Relaxed structures: P63/mmc Zn(0001) on Pmc21 AlGaN2(010) [wurtzite (10-10)]

8 cells of Zn(0001) on 3 of AlGaN2(010), with [11-20] along [001]; the film is strained by +3.5% and −3.2% in the plane and −0.5% along its normal. The learned potential PET-MAD placed the film on the substrate, for up to three pairs of terminations. DFT then relaxed up to 6 Å on each side of the interface, with the rest of the substrate held and the rest of the film rigid, and the same atoms of each slab alone.

The interface (Al24Ga24N48Zn40), relaxed in r2SCAN+rVV10:
136
Lattice="0 5.0877 0 -9.4244 0 0 0 0 44.8" pbc="T T F"
N -6.283 1.965 6.571
N -3.141 1.965 6.571
N 0 1.965 6.571
Ga -6.283 0.17 6.785
Ga -3.142 0.17 6.785
Ga 0 0.17 6.785
Al -7.853 2.531 7.333
Al -4.711 2.531 7.333
Al -1.57 2.531 7.333
N -7.853 4.422 7.44
N -4.712 4.422 7.44
N -1.57 4.422 7.44
N -7.854 1.895 9.175
N -4.713 1.895 9.175
N -1.571 1.895 9.175
Al -7.854 0.012 9.259
Al -4.712 0.012 9.259
Al -1.571 0.012 9.259
Ga -6.283 2.53 10.103
Ga -3.142 2.53 10.103
Ga 0 2.53 10.103
N -6.283 4.499 10.084
N -3.142 4.499 10.084
N 0 4.499 10.084
Ga -6.283 0.002 11.942
Ga -3.141 0.002 11.942
Ga 0 0.002 11.942
N -6.283 1.963 11.971
N -3.141 1.963 11.971
N 0 1.963 11.971
Al -7.854 2.544 12.843
Al -4.712 2.544 12.843
Al -1.571 2.544 12.843
N -7.854 4.433 12.881
N -4.712 4.433 12.881
N -1.571 4.433 12.881
Al -7.854 0 14.646
Al -4.712 0 14.646
Al -1.571 0 14.646
N -7.854 1.889 14.608
N -4.712 1.889 14.608
N -1.571 1.889 14.608
Ga -6.283 2.546 15.547
Ga -3.141 2.546 15.547
Ga 0 2.546 15.547
N -6.283 4.507 15.518
N -3.141 4.507 15.518
N 0 4.507 15.518
Ga -6.283 0.002 17.377
Ga -3.141 0.002 17.377
Ga 0 0.002 17.377
N -6.283 1.963 17.407
N -3.141 1.963 17.407
N 0 1.963 17.407
Al -7.854 2.544 18.279
Al -4.712 2.544 18.279
Al -1.571 2.544 18.279
N -7.854 4.433 18.316
N -4.712 4.433 18.316
N -1.571 4.433 18.316
N -7.854 1.889 20.044
N -4.712 1.889 20.044
N -1.571 1.889 20.044
Al -7.854 0 20.081
Al -4.712 0 20.081
Al -1.571 0 20.081
Ga -6.283 2.546 20.982
Ga -3.141 2.546 20.982
Ga 0 2.546 20.982
N -6.283 4.507 20.953
N -3.141 4.507 20.953
N 0 4.507 20.953
Ga -9.413 0.003 22.811
Ga -6.291 0.003 22.811
Ga -3.139 0.002 22.797
N -9.415 1.963 22.846
N -6.291 1.963 22.845
N -3.138 1.959 22.836
Al -4.711 2.549 23.696
Al -1.567 2.547 23.704
Al -7.854 2.555 23.733
N -4.711 4.433 23.706
N -1.568 4.432 23.708
N -7.851 4.446 23.764
N -7.855 1.901 25.535
N -4.714 1.875 25.466
N -1.563 1.872 25.48
Al -4.7 5.073 25.474
Al -1.575 5.07 25.477
Al -7.85 0.001 25.559
N -6.247 4.507 26.343
N -3.14 4.456 26.274
N -0.027 4.5 26.337
Ga -3.141 2.529 26.391
Ga -6.262 2.575 26.419
Ga -0.02 2.57 26.453
Zn -5.854 0.124 28.193
Zn -0.356 0.144 28.179
Zn -3.068 4.575 28.247
Zn -3.216 1.961 28.95
Zn -5.627 2.643 28.984
Zn -7.879 1.57 29.05
Zn -0.762 2.766 29.1
Zn -7.833 4.131 29.374
Zn -2.018 0.285 30.457
Zn -4.494 4.303 30.491
Zn -6.819 0.365 31.345
Zn -4.497 1.634 31.336
Zn -2.267 2.89 31.346
Zn -9.315 1.578 31.405
Zn -6.876 2.894 31.393
Zn -9.395 4.151 31.393
Zn -5.372 0.348 33.586
Zn -0.66 0.348 33.586
Zn -7.728 1.62 33.586
Zn -3.016 1.62 33.586
Zn -5.372 2.892 33.586
Zn -0.66 2.892 33.586
Zn -7.728 4.164 33.586
Zn -3.016 4.164 33.586
Zn -6.978 0.349 35.876
Zn -2.266 0.349 35.876
Zn -9.334 1.621 35.876
Zn -4.622 1.621 35.876
Zn -6.978 2.893 35.876
Zn -2.266 2.893 35.876
Zn -9.334 4.164 35.876
Zn -4.622 4.164 35.876
Zn -5.39 0.352 38.247
Zn -0.678 0.352 38.247
Zn -7.746 1.624 38.247
Zn -3.034 1.624 38.247
Zn -5.39 2.896 38.247
Zn -0.678 2.896 38.247
Zn -7.746 4.168 38.247
Zn -3.034 4.168 38.247

The strained slab of P63/mmc Zn(0001) alone (Zn40), relaxed in r2SCAN+rVV10:
40
Lattice="0 5.0877 0 -9.4244 0 0 0 0 22.4" pbc="T T F"
Zn -5.317 0.34 6.589
Zn -0.605 0.34 6.589
Zn -7.673 1.611 6.589
Zn -2.961 1.611 6.589
Zn -5.317 2.883 6.589
Zn -0.605 2.883 6.589
Zn -7.673 4.155 6.589
Zn -2.961 4.155 6.589
Zn -6.889 0.339 8.941
Zn -2.177 0.339 8.941
Zn -9.245 1.611 8.941
Zn -4.533 1.611 8.941
Zn -6.889 2.883 8.941
Zn -2.177 2.883 8.941
Zn -9.245 4.155 8.941
Zn -4.533 4.155 8.941
Zn -5.304 0.339 11.193
Zn -0.592 0.339 11.193
Zn -7.66 1.611 11.193
Zn -2.948 1.611 11.193
Zn -5.304 2.883 11.193
Zn -0.592 2.883 11.193
Zn -7.66 4.155 11.193
Zn -2.948 4.155 11.193
Zn -6.91 0.34 13.482
Zn -2.198 0.34 13.482
Zn -9.266 1.612 13.482
Zn -4.554 1.612 13.482
Zn -6.91 2.884 13.482
Zn -2.198 2.884 13.482
Zn -9.266 4.155 13.482
Zn -4.554 4.155 13.482
Zn -5.322 0.343 15.854
Zn -0.61 0.343 15.854
Zn -7.678 1.615 15.854
Zn -2.966 1.615 15.854
Zn -5.322 2.887 15.854
Zn -0.61 2.887 15.854
Zn -7.678 4.159 15.854
Zn -2.966 4.159 15.854
